Relaxed surfaces of Ti6B11Tl (R-3m)

Miller indices refer to the conventional cell with roughly a = 3.0 Å, c = 128.9 Å. A slab's termination, or an adsorbate's site, needn't be the most stable one. Unless it was free, the lattice is the bulk crystal's, which may come from another functional.

A (0 1 -1 14) slab (110 B, 60 Ti and 10 Tl atoms), relaxed in r2SCAN with the first 120 atoms held:
180
Lattice="3.0424 0 0 0 44.7416 0 0 0 31.7451" pbc="T T F"
B 0 33.927 11.611
B 1.521 37.259 11.65
B 0 2.515 11.767
B 0 9.191 11.849
Ti 0 22.134 11.894
Ti 1.521 32.141 12.014
Ti 0 42.136 12.131
Ti 1.521 7.401 12.251
B 1.521 20.345 12.296
B 1.521 27.02 12.377
B 0 30.354 12.417
B 0 37.018 12.495
B 1.521 40.35 12.534
B 1.521 2.273 12.612
B 0 5.608 12.652
Ti 0 25.238 12.781
Tl 0 12.994 12.936
Ti 1.521 35.231 12.897
Ti 0 0.487 13.015
Ti 1.521 10.423 13.114
B 0 20.094 13.138
B 1.521 23.446 13.183
B 1.521 30.112 13.261
B 0 33.444 13.3
B 0 40.108 13.378
B 1.521 43.441 13.417
B 1.521 5.365 13.496
B 0 8.717 13.54
Ti 1.521 18.389 13.564
Tl 0 15.817 13.743
Ti 0 28.324 13.664
Ti 1.521 38.322 13.781
Ti 0 3.574 13.897
B 0 23.203 14.027
B 1.521 26.538 14.067
B 1.521 33.203 14.145
B 0 36.535 14.184
B 1.521 1.791 14.301
B 0 43.199 14.262
B 1.521 8.467 14.382
Ti 1.521 21.41 14.428
Ti 0 31.417 14.548
Ti 1.521 41.412 14.664
Ti 0 6.677 14.784
B 0 19.62 14.83
B 0 26.296 14.911
B 1.521 29.629 14.95
B 1.521 36.294 15.028
B 0 1.549 15.145
B 0 39.626 15.067
B 1.521 4.884 15.185
Ti 1.521 24.514 15.315
Ti 0 34.507 15.431
Tl 1.521 12.27 15.469
Ti 1.521 44.505 15.548
Ti 0 9.698 15.648
B 1.521 19.37 15.671
B 0 22.722 15.716
B 0 29.388 15.795
B 1.521 32.72 15.834
B 1.521 39.384 15.911
B 0 4.641 16.029
B 0 42.717 15.951
B 1.521 7.993 16.074
Ti 0 17.665 16.098
Ti 1.521 27.6 16.197
Tl 1.521 15.093 16.276
Ti 0 37.598 16.314
Ti 1.521 2.849 16.43
B 1.521 22.479 16.56
B 0 25.814 16.6
B 0 32.479 16.678
B 1.521 35.811 16.717
B 0 1.067 16.834
B 1.521 42.475 16.795
B 0 7.743 16.915
Ti 0 20.686 16.961
Ti 1.521 30.693 17.081
Ti 0 40.687 17.197
Ti 1.521 5.953 17.317
B 1.521 18.896 17.363
B 1.521 25.572 17.444
B 0 28.905 17.484
B 0 35.569 17.561
B 1.521 38.902 17.6
B 1.521 0.825 17.678
B 0 4.16 17.718
Ti 0 23.79 17.848
Tl 0 11.546 18.003
Ti 1.521 33.782 17.964
Ti 0 43.781 18.082
Ti 1.521 8.974 18.181
B 0 18.646 18.205
B 1.521 21.998 18.25
B 1.521 28.664 18.328
B 0 31.996 18.367
B 0 38.66 18.445
B 1.521 41.993 18.484
B 1.521 3.917 18.562
B 0 7.269 18.607
Ti 1.521 16.94 18.631
Ti 0 26.876 18.73
Tl 0 14.369 18.809
Ti 1.521 36.874 18.848
Ti 0 2.125 18.964
B 0 21.755 19.093
B 1.521 25.09 19.133
B 1.521 31.754 19.211
B 0 35.087 19.25
B 0 41.751 19.328
B 1.521 0.343 19.368
B 1.521 7.018 19.449
Ti 1.521 19.962 19.495
Ti 0 29.969 19.614
Ti 1.521 39.963 19.731
Ti 0 5.229 19.851
B 0 18.172 19.896
B 0 24.848 19.978
B 1.521 34.845 20.095
B 0 38.178 20.134
B 0 31.658 7.645
B 1.521 31.524 8.131
Ti 0 29.661 8.682
B 1.521 28.008 9.087
B 0 37.894 9.407
Ti 1.521 22.773 9.503
Ti 0 32.804 9.568
B 0 21.148 9.823
B 0 27.658 9.769
B 1.521 31.036 9.88
B 1.521 37.752 9.911
Tl 1.521 13.652 9.996
Ti 1.521 25.959 10.314
Ti 0 35.936 10.445
Tl 1.521 16.638 10.491
B 1.521 20.773 10.514
Ti 0 11.058 10.614
B 0 24.16 10.63
B 0 30.805 10.734
B 1.521 34.164 10.761
B 1.521 9.539 11.08
Ti 0 19.125 11.055
Ti 1.521 29.03 11.172
Ti 0 39.016 11.316
Ti 1.521 4.191 11.508
B 1.521 23.914 11.482
B 0 27.253 11.539
B 0 0.105 20.204
B 1.521 3.46 20.26
Ti 1.521 23.181 20.312
Ti 0 33.075 20.417
Ti 1.521 43.069 20.564
Ti 0 8.258 20.675
B 1.521 17.821 20.672
B 0 21.327 20.872
B 1.521 31.269 20.967
B 1.521 37.924 20.98
B 0 41.298 21.021
B 0 3.225 21.124
Ti 0 16.318 21.133
B 1.521 6.624 21.23
Tl 1.521 10.744 21.248
Ti 0 36.162 21.288
B 1.521 21.17 21.362
Ti 1.521 1.405 21.475
B 0 31.14 21.482
Tl 1.521 13.725 21.755
B 0 6.26 21.907
B 1.521 41.087 21.885
B 0 44.398 21.937
Ti 0 39.267 22.233
Ti 1.521 4.624 22.307
B 1.521 37.377 22.704
B 1.521 44.082 22.659
B 0 2.778 22.88
Ti 0 42.467 23.061
B 0 37.29 23.227
B 1.521 2.608 23.359
B 1.521 40.65 23.649
B 0 40.438 24.125

A (0 1 -1 17) slab (110 B, 60 Ti and 10 Tl atoms), relaxed in r2SCAN with the first 112 atoms held:
180
Lattice="3.0424 0 0 1.5212 45.5362 0 0 0 30.8568" pbc="T T F"
B 1.521 4.058 11.578
B 1.521 25.732 11.663
B 3.042 39.331 11.735
Ti 3.042 44.463 11.657
Ti 1.521 15.78 11.928
Tl 3.042 18.358 11.893
B 1.521 10.709 12.027
Ti 1.521 37.526 12.038
B 1.521 42.657 11.959
B 1.521 32.393 12.116
Ti 3.042 8.898 12.328
B 3.042 14.054 12.258
B 3.042 35.719 12.34
B 3.042 3.77 12.408
Ti 3.042 30.591 12.42
B 3.042 25.435 12.49
B 1.521 7.096 12.633
Ti 1.521 1.962 12.71
B 1.521 28.779 12.721
Ti 1.521 23.709 12.82
B 3.042 42.368 12.789
Tl 3.042 21.131 12.855
B 3.042 0.157 13.013
B 1.521 13.757 13.085
Ti 1.521 40.562 13.092
B 1.521 35.43 13.17
Ti 3.042 11.947 13.387
B 3.042 38.756 13.394
B 3.042 6.807 13.462
Ti 3.042 33.623 13.472
B 3.042 28.49 13.55
B 1.521 10.135 13.687
Ti 1.521 5.002 13.765
B 1.521 31.818 13.775
B 3.042 45.405 13.843
Ti 1.521 26.678 13.851
B 3.042 3.194 14.067
Ti 1.521 43.599 14.146
B 3.042 24.868 14.152
B 1.521 38.468 14.224
Ti 3.042 14.916 14.417
Tl 1.521 17.494 14.382
B 3.042 41.793 14.449
B 3.042 9.846 14.517
Ti 3.042 36.662 14.527
B 3.042 31.529 14.605
B 1.521 13.19 14.748
Ti 1.521 8.034 14.818
B 1.521 34.855 14.83
B 1.521 2.906 14.897
Ti 1.521 29.727 14.909
B 1.521 24.571 14.979
B 3.042 6.232 15.122
Ti 3.042 1.099 15.199
B 3.042 27.915 15.21
Tl 1.521 20.267 15.345
Ti 3.042 22.845 15.31
B 1.521 41.504 15.278
B 3.042 44.83 15.503
B 3.042 12.893 15.574
Ti 3.042 39.698 15.581
B 3.042 34.567 15.659
Ti 1.521 11.083 15.876
B 1.521 37.892 15.884
B 1.521 5.943 15.951
B 1.521 27.626 16.039
Ti 1.521 32.759 15.962
B 3.042 9.271 16.177
Ti 3.042 4.138 16.254
Ti 3.042 25.814 16.34
B 3.042 30.954 16.265
B 1.521 44.541 16.332
B 1.521 2.33 16.557
B 1.521 24.004 16.642
Ti 3.042 42.735 16.635
B 3.042 37.604 16.713
Ti 1.521 14.052 16.906
Tl 3.042 16.63 16.871
B 1.521 40.929 16.938
B 1.521 8.982 17.006
Ti 1.521 35.798 17.016
B 1.521 30.665 17.094
B 3.042 12.326 17.237
Ti 3.042 7.17 17.307
B 3.042 33.991 17.319
B 3.042 2.042 17.386
Ti 3.042 28.863 17.398
B 3.042 23.707 17.468
B 1.521 5.368 17.611
Ti 1.521 0.235 17.689
B 1.521 27.051 17.699
Tl 3.042 19.403 17.834
Ti 1.521 21.981 17.799
B 3.042 40.64 17.767
B 1.521 43.966 17.992
B 1.521 12.029 18.063
B 1.521 33.703 18.148
Ti 1.521 38.834 18.07
B 3.042 5.079 18.44
Ti 3.042 10.219 18.365
B 3.042 37.028 18.373
B 3.042 26.762 18.528
Ti 3.042 31.895 18.451
Ti 1.521 3.274 18.743
B 1.521 8.407 18.666
Ti 1.521 24.95 18.829
B 1.521 30.09 18.754
B 3.042 43.677 18.821
B 3.042 1.466 19.046
B 3.042 23.14 19.131
Ti 1.521 41.871 19.124
B 1.521 36.74 19.202
Ti 3.042 10.498 7.501
B 1.521 8.878 7.74
B 3.042 8.46 8.408
Ti 3.042 13.598 8.553
B 1.521 11.843 8.706
B 3.042 40.322 8.677
Ti 1.521 6.68 8.859
Tl 1.521 19.142 8.977
B 1.521 40.135 9.146
B 3.042 4.992 9.165
Ti 1.521 45.234 9.3
B 3.042 11.542 9.546
Ti 3.042 16.602 9.503
B 3.042 26.502 9.482
B 3.042 43.603 9.526
Tl 1.521 22.078 9.628
Ti 3.042 38.247 9.618
B 1.521 14.893 9.748
B 1.521 4.587 9.834
Ti 1.521 9.753 9.888
B 1.521 36.611 9.927
B 1.521 26.317 9.957
B 3.042 7.921 10.136
B 1.521 43.227 10.245
Ti 3.042 2.837 10.287
Ti 3.042 24.513 10.37
B 1.521 1.019 10.506
B 3.042 14.607 10.593
B 3.042 36.209 10.599
Ti 3.042 41.442 10.614
Ti 1.521 12.802 10.902
B 1.521 39.6 10.88
B 1.521 7.647 10.97
Ti 1.521 34.437 11.048
B 3.042 10.993 11.22
B 3.042 0.728 11.343
Ti 3.042 5.858 11.314
Ti 3.042 27.518 11.447
B 3.042 32.77 11.381
B 3.042 8.192 19.226
Ti 3.042 13.325 19.31
Ti 3.042 34.925 19.442
B 3.042 40.069 19.481
B 3.042 29.828 19.594
B 1.521 1.101 19.773
B 1.521 11.558 19.808
Ti 1.521 28.019 19.848
B 1.521 33.176 19.898
B 1.521 22.837 19.966
Tl 1.521 15.71 20.133
Ti 1.521 45.021 20.106
Ti 3.042 21.136 20.192
B 3.042 26.217 20.186
B 1.521 39.693 20.201
B 3.042 11.338 20.28
Ti 3.042 38.059 20.421
B 3.042 32.768 20.573
B 3.042 43.151 20.577
Tl 1.521 18.62 20.765
Ti 1.521 31.082 20.879
B 1.521 25.935 21.026
B 1.521 42.965 21.058
Ti 3.042 24.14 21.227
B 3.042 29.31 21.332
B 1.521 28.904 21.99
Ti 3.042 27.254 22.3
B 1.521 25.351 22.745
B 3.042 25.185 23.215

A (0 1 -1 17) slab (110 B, 60 Ti and 10 Tl atoms), relaxed in r2SCAN with the first 98 atoms held:
180
Lattice="3.0424 0 0 1.5212 45.5362 0 0 0 29.7025" pbc="T T F"
Ti 1.521 36.688 11.645
B 1.521 41.819 11.566
B 3.042 17.957 11.651
B 1.521 31.556 11.723
Ti 3.042 8.005 11.916
Tl 1.521 10.582 11.881
B 3.042 34.881 11.947
B 3.042 2.934 12.015
Ti 3.042 29.751 12.026
B 3.042 24.618 12.104
B 1.521 6.278 12.246
Ti 1.521 1.123 12.316
B 1.521 27.943 12.328
Ti 1.521 22.815 12.408
B 3.042 41.531 12.396
B 1.521 17.66 12.478
B 1.521 44.857 12.62
B 3.042 21.004 12.709
Ti 1.521 39.723 12.698
Tl 1.521 13.356 12.843
Ti 3.042 15.933 12.808
B 1.521 34.593 12.777
B 3.042 37.918 13.001
B 3.042 5.981 13.073
Ti 3.042 32.786 13.079
B 3.042 27.655 13.158
Ti 1.521 4.172 13.375
B 1.521 30.98 13.382
B 3.042 44.568 13.45
B 1.521 20.714 13.538
Ti 1.521 25.848 13.46
B 3.042 2.36 13.675
Ti 3.042 18.902 13.839
B 3.042 24.042 13.763
B 1.521 37.63 13.831
Ti 1.521 42.763 13.753
B 1.521 17.093 14.14
Ti 3.042 35.824 14.134
B 3.042 40.955 14.055
B 3.042 30.692 14.212
Ti 1.521 7.141 14.405
Tl 3.042 9.718 14.37
B 1.521 34.017 14.436
B 1.521 2.07 14.504
Ti 1.521 28.887 14.515
B 1.521 23.754 14.593
B 3.042 5.414 14.736
Ti 3.042 0.259 14.805
B 3.042 27.08 14.818
Ti 3.042 21.951 14.897
B 1.521 40.667 14.885
B 3.042 16.796 14.967
B 3.042 43.993 15.11
B 1.521 20.14 15.198
Ti 3.042 38.859 15.187
Tl 3.042 12.492 15.333
Ti 1.521 15.069 15.297
B 3.042 33.729 15.266
B 1.521 37.054 15.49
B 1.521 5.117 15.562
B 1.521 26.791 15.647
Ti 1.521 31.922 15.569
Ti 3.042 3.308 15.864
Ti 3.042 24.984 15.949
B 3.042 30.117 15.872
B 1.521 43.704 15.939
B 3.042 19.85 16.027
B 1.521 1.496 16.164
Ti 3.042 41.899 16.242
Ti 1.521 18.038 16.328
B 1.521 23.178 16.253
B 3.042 36.766 16.32
B 1.521 40.091 16.545
B 3.042 16.229 16.63
Ti 1.521 34.96 16.623
B 1.521 29.828 16.701
Ti 3.042 6.277 16.894
Tl 1.521 8.854 16.859
B 3.042 33.153 16.926
B 3.042 1.206 16.994
Ti 3.042 28.023 17.004
B 3.042 22.89 17.082
B 1.521 4.551 17.225
B 1.521 26.216 17.307
Ti 3.042 44.931 17.295
Ti 1.521 21.088 17.386
B 3.042 39.803 17.374
B 1.521 15.932 17.456
B 1.521 43.129 17.599
B 3.042 19.276 17.687
Ti 1.521 37.995 17.676
Tl 1.521 11.628 17.822
Ti 3.042 14.206 17.787
B 1.521 32.865 17.755
B 3.042 36.19 17.98
B 3.042 4.253 18.051
B 3.042 25.927 18.136
Ti 3.042 31.058 18.058
B 1.521 29.477 7.612
B 3.042 29.254 8.079
Ti 1.521 27.409 8.558
B 1.521 32.586 8.664
B 3.042 25.765 8.88
Tl 3.042 11.403 8.982
Ti 3.042 20.543 9.014
B 3.042 32.446 9.177
B 1.521 18.909 9.252
Ti 3.042 37.462 9.282
Ti 1.521 8.764 9.461
B 1.521 25.38 9.549
B 1.521 35.832 9.514
Tl 3.042 14.364 9.637
Ti 1.521 30.545 9.57
B 3.042 7.206 9.815
B 3.042 28.733 9.816
B 3.042 18.497 9.911
Ti 3.042 1.882 9.972
Ti 3.042 23.658 9.992
B 1.521 0.24 10.196
B 1.521 21.855 10.211
B 3.042 35.454 10.23
Ti 1.521 16.815 10.344
Ti 3.042 40.531 10.357
B 1.521 6.775 10.499
B 1.521 38.786 10.497
Ti 1.521 33.683 10.616
B 1.521 28.468 10.663
B 3.042 31.853 10.882
B 1.521 45.37 10.876
Ti 3.042 5.031 10.955
B 3.042 21.567 11.048
Ti 3.042 26.678 11.013
B 1.521 3.214 11.17
B 1.521 24.889 11.283
B 3.042 38.48 11.336
Ti 3.042 43.639 11.327
Ti 1.521 19.78 11.395
Ti 1.521 2.454 18.304
Ti 1.521 24.116 18.374
B 1.521 29.266 18.367
B 3.042 42.847 18.42
B 1.521 19.008 18.541
B 3.042 0.66 18.656
Ti 1.521 41.053 18.68
Ti 3.042 17.166 18.81
B 3.042 22.398 18.823
B 1.521 35.89 18.818
B 3.042 39.266 19.037
Ti 3.042 34.063 19.085
B 1.521 15.36 19.164
B 3.042 28.961 19.206
Ti 1.521 5.423 19.342
Ti 1.521 27.215 19.344
B 1.521 0.383 19.502
B 1.521 22.007 19.493
B 1.521 32.292 19.472
B 3.042 3.757 19.794
Ti 3.042 20.351 19.8
Ti 1.521 44.079 19.759
B 3.042 14.958 19.889
B 1.521 39.004 19.885
Tl 3.042 7.869 20.052
Ti 3.042 37.19 20.127
B 3.042 42.306 20.123
B 3.042 31.915 20.189
Ti 1.521 13.425 20.255
B 1.521 18.471 20.274
B 1.521 3.354 20.439
Ti 1.521 30.286 20.421
B 1.521 35.294 20.522
Tl 3.042 10.808 20.728
B 3.042 18.292 20.748
Ti 3.042 1.706 20.754
B 1.521 41.952 20.826
B 3.042 35.157 21.039
Ti 3.042 40.32 21.141
B 3.042 45.374 21.233
B 1.521 38.471 21.622
B 1.521 45.178 21.703
B 3.042 38.236 22.087

A (01-15) slab (88 B, 48 Ti and 8 Tl atoms), relaxed in r2SCAN with the first 74 atoms held:
144
Lattice="3.0424 0 0 1.5212 43.2424 0 0 0 28.3451" pbc="T T F"
Ti 3.042 16.457 11.54
B 1.521 8.435 11.604
B 1.521 25.813 11.612
Ti 3.042 33.908 11.555
B 3.042 1.949 11.824
B 1.521 11.636 11.93
B 1.521 29.022 11.939
Ti 3.042 37.109 11.882
B 3.042 5.147 12.151
Ti 3.042 40.305 12.208
B 1.521 14.853 12.259
B 1.521 32.221 12.266
Ti 1.521 0.262 12.535
B 3.042 8.346 12.477
B 3.042 25.714 12.485
B 1.521 35.419 12.592
B 3.042 11.545 12.804
B 3.042 28.931 12.813
Ti 1.521 3.458 12.861
B 1.521 38.618 12.919
B 3.042 14.754 13.131
B 3.042 32.131 13.14
Ti 1.521 6.659 13.188
Ti 1.521 24.11 13.204
B 1.521 41.815 13.245
Ti 1.521 9.852 13.514
Tl 3.042 18.689 13.533
Ti 1.521 27.236 13.523
B 3.042 35.33 13.466
B 3.042 1.771 13.572
Ti 1.521 13.063 13.842
Tl 3.042 21.61 13.831
B 3.042 38.528 13.793
B 3.042 4.969 13.898
Ti 1.521 30.447 13.851
B 3.042 41.726 14.119
B 3.042 8.168 14.225
Ti 1.521 16.189 14.161
B 3.042 25.545 14.233
Ti 1.521 33.64 14.177
B 1.521 1.682 14.446
Ti 1.521 36.841 14.503
B 3.042 11.368 14.552
B 3.042 28.754 14.561
B 1.521 4.88 14.772
Ti 1.521 40.038 14.83
B 3.042 14.585 14.88
B 3.042 31.954 14.887
B 1.521 8.078 15.098
B 1.521 25.446 15.106
B 3.042 35.152 15.214
Ti 1.521 43.236 15.156
B 1.521 11.278 15.425
B 1.521 28.663 15.434
Ti 3.042 3.19 15.482
B 3.042 38.35 15.54
Ti 3.042 6.391 15.809
B 1.521 14.486 15.753
Ti 3.042 23.843 15.825
B 1.521 31.864 15.761
B 3.042 41.548 15.867
Ti 3.042 9.584 16.135
Ti 3.042 26.969 16.144
B 1.521 35.062 16.087
B 1.521 1.503 16.193
Tl 1.521 18.422 16.154
B 1.521 38.26 16.414
B 1.521 4.702 16.519
Ti 3.042 12.795 16.463
Tl 1.521 21.342 16.452
Ti 3.042 30.18 16.472
B 1.521 41.458 16.74
Ti 3.042 15.921 16.782
Ti 3.042 33.373 16.798
B 1.521 35.857 7.63
B 1.521 39.146 7.965
B 3.042 35.745 8.136
B 3.042 39.145 8.495
Ti 1.521 34.053 9.02
B 3.042 8.676 9.284
B 3.042 26.08 9.304
Ti 1.521 37.36 9.278
B 3.042 32.524 9.72
Ti 1.521 40.593 9.668
B 1.521 8.618 9.804
B 1.521 26.005 9.813
B 3.042 35.635 9.948
Ti 3.042 0.536 10.061
B 3.042 38.908 10.29
Ti 3.042 3.698 10.387
Tl 1.521 18.812 10.504
Tl 1.521 21.809 10.481
B 1.521 32.303 10.46
Ti 3.042 6.927 10.64
Ti 3.042 24.352 10.616
B 3.042 42.122 10.619
B 1.521 35.569 10.836
B 1.521 2.042 10.94
Ti 3.042 10.102 10.964
Ti 3.042 27.505 10.989
B 1.521 38.806 11.163
B 1.521 5.21 11.264
Ti 3.042 30.732 11.299
Ti 3.042 13.329 11.38
B 1.521 42.004 11.492
B 1.521 7.902 16.843
B 1.521 25.28 16.866
Ti 3.042 36.588 16.957
B 3.042 1.416 17.075
B 1.521 11.094 17.18
B 1.521 28.505 17.181
B 3.042 4.636 17.397
Ti 3.042 39.758 17.36
B 1.521 14.321 17.501
B 1.521 31.781 17.588
B 3.042 7.817 17.706
B 3.042 25.173 17.742
Ti 3.042 42.954 17.749
Ti 1.521 2.951 18.077
B 3.042 10.994 18.053
B 3.042 28.42 18.065
Ti 1.521 6.165 18.337
B 3.042 31.55 18.325
B 3.042 14.258 18.38
Ti 1.521 23.568 18.355
B 1.521 41.189 18.535
Ti 1.521 9.306 18.664
Ti 1.521 26.728 18.677
B 3.042 1.234 18.874
Ti 1.521 29.993 19.011
Ti 1.521 12.539 19.061
B 3.042 41.181 19.069
B 3.042 4.52 19.206
Ti 1.521 15.75 19.317
B 1.521 1.178 19.421
Tl 3.042 18.277 19.519
Tl 3.042 21.256 19.49
B 1.521 4.419 19.728
B 3.042 10.751 19.847
B 3.042 28.248 19.872
B 3.042 14.152 20.184
B 1.521 10.754 20.376
B 1.521 28.207 20.374
B 1.521 14.029 20.695

A (01-18) slab (88 B, 48 Ti and 8 Tl atoms), relaxed in r2SCAN with the first 66 atoms held:
144
Lattice="3.0424 0 0 0 43.5889 0 0 0 28.041" pbc="T T F"
B 1.521 13.469 11.846
Ti 0 8.552 11.933
B 1.521 24.448 11.859
Ti 1.521 35.858 11.943
B 0 40.757 11.853
B 1.521 3.656 12.023
B 0 30.956 12.033
B 0 0.341 12.372
B 1.521 27.639 12.381
B 1.521 6.829 12.541
Ti 0 11.738 12.453
Tl 1.521 17.373 12.484
Ti 0 22.804 12.481
Ti 1.521 39.029 12.461
B 0 34.129 12.551
B 0 3.514 12.89
B 1.521 30.814 12.899
Ti 0 14.839 12.96
Tl 1.521 20.27 12.957
Ti 0 25.905 12.987
Ti 1.521 42.203 12.979
B 1.521 10.004 13.06
B 0 37.302 13.069
B 0 6.687 13.408
B 1.521 33.987 13.417
Ti 1.521 1.785 13.497
Ti 0 29.091 13.508
B 1.521 13.195 13.581
B 1.521 24.174 13.595
B 0 40.474 13.587
B 0 9.861 13.926
B 1.521 37.16 13.936
Ti 1.521 4.96 14.016
Ti 0 32.258 14.025
B 0 0.058 14.105
B 1.521 27.357 14.114
B 0 13.044 14.446
Ti 1.521 8.128 14.533
B 0 24.023 14.46
Ti 0 35.433 14.544
B 1.521 40.333 14.454
B 0 3.231 14.623
B 1.521 30.532 14.633
B 0 27.214 14.981
B 1.521 43.505 14.972
B 0 6.404 15.142
Ti 1.521 11.313 15.054
Tl 0 16.948 15.084
Ti 1.521 22.379 15.081
Ti 0 38.604 15.062
B 1.521 33.705 15.151
B 1.521 3.089 15.49
B 0 30.389 15.5
Ti 1.521 14.414 15.56
Tl 0 19.845 15.557
Ti 1.521 25.48 15.588
Ti 0 41.778 15.58
B 0 9.579 15.66
B 1.521 36.877 15.669
B 1.521 6.262 16.008
B 0 33.563 16.018
Ti 0 1.36 16.098
Ti 1.521 28.666 16.108
B 0 12.77 16.182
B 0 23.749 16.195
B 1.521 40.05 16.187
B 0 34.918 7.654
B 1.521 10.757 8.16
B 1.521 34.828 8.155
B 0 10.685 8.657
B 1.521 24.902 8.693
Ti 0 33.039 8.918
B 0 24.759 9.196
B 1.521 28.161 9.19
Ti 1.521 8.888 9.413
Ti 0 36.259 9.423
Tl 0 17.629 9.452
B 1.521 31.464 9.51
Tl 0 20.601 9.606
B 0 28.101 9.725
Ti 1.521 12.132 9.943
B 0 7.295 10.009
Ti 1.521 23.109 9.97
B 1.521 34.534 9.951
Ti 0 39.452 10.006
B 0 31.231 10.257
B 0 10.403 10.448
Ti 1.521 26.292 10.413
Ti 1.521 15.261 10.452
B 1.521 37.765 10.453
Ti 0 42.607 10.515
B 1.521 7.023 10.729
B 0 34.406 10.824
Ti 1.521 29.554 10.93
Ti 0 2.187 11.046
B 0 13.625 10.972
B 0 24.558 10.987
B 1.521 40.911 10.974
B 1.521 10.267 11.326
B 0 37.594 11.321
B 1.521 0.486 11.486
Ti 0 5.41 11.479
B 0 27.795 11.506
Ti 1.521 32.694 11.478
B 1.521 9.423 16.52
B 0 36.711 16.535
Ti 0 4.553 16.56
Ti 1.521 31.809 16.552
B 0 26.953 16.724
B 1.521 43.233 16.715
B 1.521 12.629 17.047
Ti 1.521 34.99 17.047
Ti 0 7.693 17.056
B 1.521 23.614 17.079
B 0 39.908 17.062
B 1.521 2.858 17.223
B 0 30.181 17.308
Ti 0 10.893 17.566
Ti 0 21.973 17.618
B 1.521 26.793 17.605
Ti 1.521 38.157 17.626
B 0 43.097 17.587
B 1.521 6.079 17.792
Ti 0 25.083 18.041
B 1.521 29.895 18.046
B 0 2.746 18.101
Ti 0 14.021 18.128
Ti 1.521 41.37 18.143
B 0 36.353 18.31
Tl 1.521 16.558 18.415
B 0 5.816 18.506
Tl 1.521 19.56 18.571
Ti 0 28.329 18.563
Ti 1.521 1.009 18.668
B 1.521 12.321 18.829
B 1.521 36.312 18.839
B 0 39.615 18.844
Ti 1.521 4.261 19.118
B 0 12.215 19.333
B 1.521 39.514 19.381
B 0 42.822 19.368
B 0 2.531 19.904
B 1.521 42.747 19.903
B 1.521 2.395 20.408

A (10-11) slab (88 B, 48 Ti and 8 Tl atoms), relaxed in r2SCAN with the first 76 atoms held:
144
Lattice="3.0424 0 0 -1.5212 43.0278 0 0 0 28.6183" pbc="T T F"
Ti 1.521 1.661 11.642
Ti 1.521 4.874 11.576
Ti 0 41.474 11.708
Ti 0 35.045 11.839
Ti 0 38.262 11.773
Ti 0 31.836 11.904
Ti 0 25.467 12.034
Ti 0 28.609 11.97
B 0 16.164 12.224
B 0 12.931 12.29
B 0 6.5 12.422
B 0 9.715 12.356
B 0 3.286 12.487
B 0 0.072 12.553
B 1.521 39.886 12.619
B 1.521 33.457 12.75
B 1.521 36.672 12.684
B 1.521 30.242 12.815
B 1.521 27.017 12.881
Tl 1.521 20.127 13.022
Tl 1.521 23.062 12.962
B 1.521 16.172 13.103
B 1.521 9.732 13.234
B 1.521 12.947 13.169
B 1.521 6.517 13.3
B 1.521 0.089 13.431
B 1.521 3.303 13.365
B 0 39.903 13.497
B 0 33.475 13.628
B 0 36.689 13.562
B 0 30.258 13.694
B 0 27.025 13.76
Ti 0 17.722 13.95
Ti 0 14.58 14.014
Ti 0 8.144 14.145
Ti 0 11.353 14.08
Ti 0 4.927 14.211
Ti 0 1.715 14.276
Ti 1.521 41.528 14.342
Ti 1.521 38.316 14.408
Ti 1.521 31.89 14.539
Ti 1.521 35.099 14.473
Ti 1.521 28.663 14.605
Ti 1.521 25.521 14.669
B 1.521 12.985 14.925
B 1.521 16.218 14.859
B 1.521 9.768 14.99
B 1.521 3.34 15.122
B 1.521 6.554 15.056
B 1.521 0.126 15.187
B 0 36.726 15.318
B 0 39.94 15.253
B 0 30.296 15.45
B 0 33.511 15.384
B 0 27.071 15.516
Tl 0 23.116 15.596
B 0 16.226 15.737
Tl 0 20.181 15.656
B 0 13.001 15.803
B 0 6.571 15.934
B 0 9.785 15.868
B 0 3.357 16
B 0 0.143 16.065
B 1.521 39.957 16.131
B 1.521 36.743 16.197
B 1.521 30.312 16.328
B 1.521 33.528 16.262
B 1.521 27.079 16.394
Ti 1.521 14.634 16.648
Ti 1.521 17.776 16.584
Ti 1.521 11.407 16.714
Ti 1.521 4.981 16.845
Ti 1.521 8.198 16.779
Ti 1.521 1.769 16.911
Ti 0 38.369 17.042
Ti 0 41.582 16.976
B 1.521 39.85 7.636
B 1.521 36.557 7.705
B 1.521 30.16 7.838
B 1.521 26.86 7.923
B 0 36.513 8.232
B 0 39.921 8.151
B 0 26.802 8.444
B 0 30.224 8.363
Ti 1.521 38.226 9.162
Ti 1.521 41.531 9.166
Ti 1.521 34.975 9.297
Ti 1.521 28.545 9.36
Ti 1.521 31.805 9.36
Ti 1.521 25.32 9.503
Tl 0 22.781 9.613
B 1.521 9.672 10.022
Tl 0 19.824 10.002
B 0 36.603 10.041
B 0 39.886 9.967
B 0 43.001 9.98
B 0 33.405 10.126
B 0 26.921 10.247
B 0 30.203 10.172
B 0 9.68 10.548
B 0 0.134 10.74
B 1.521 36.632 10.919
B 1.521 39.88 10.856
B 1.521 33.423 10.993
B 1.521 26.968 11.126
B 1.521 30.21 11.051
Ti 1.521 17.652 11.372
Ti 1.521 11.292 11.519
Ti 1.521 14.543 11.54
Ti 1.521 8.102 11.585
Ti 0 35.141 17.033
Ti 0 28.7 17.079
Ti 0 31.951 17.099
Ti 0 25.591 17.247
B 0 16.275 17.492
B 0 9.82 17.625
B 0 13.033 17.567
B 0 6.611 17.699
B 0 3.363 17.762
B 0 0.081 17.879
B 1.521 33.563 18.07
B 1.521 13.04 18.446
B 1.521 16.322 18.372
B 1.521 9.838 18.492
B 1.521 0.242 18.638
B 1.521 6.64 18.577
Tl 1.521 23.419 18.616
B 0 33.571 18.596
B 1.521 3.357 18.652
Tl 1.521 20.462 19.005
Ti 0 17.923 19.115
Ti 0 8.268 19.321
Ti 0 11.438 19.259
Ti 0 14.698 19.258
Ti 0 1.712 19.452
Ti 0 5.017 19.456
B 1.521 16.441 20.174
B 1.521 13.019 20.255
B 1.521 6.73 20.386
B 1.521 3.322 20.468
B 0 16.383 20.695
B 0 13.083 20.78
B 0 6.685 20.913
B 0 3.393 20.983
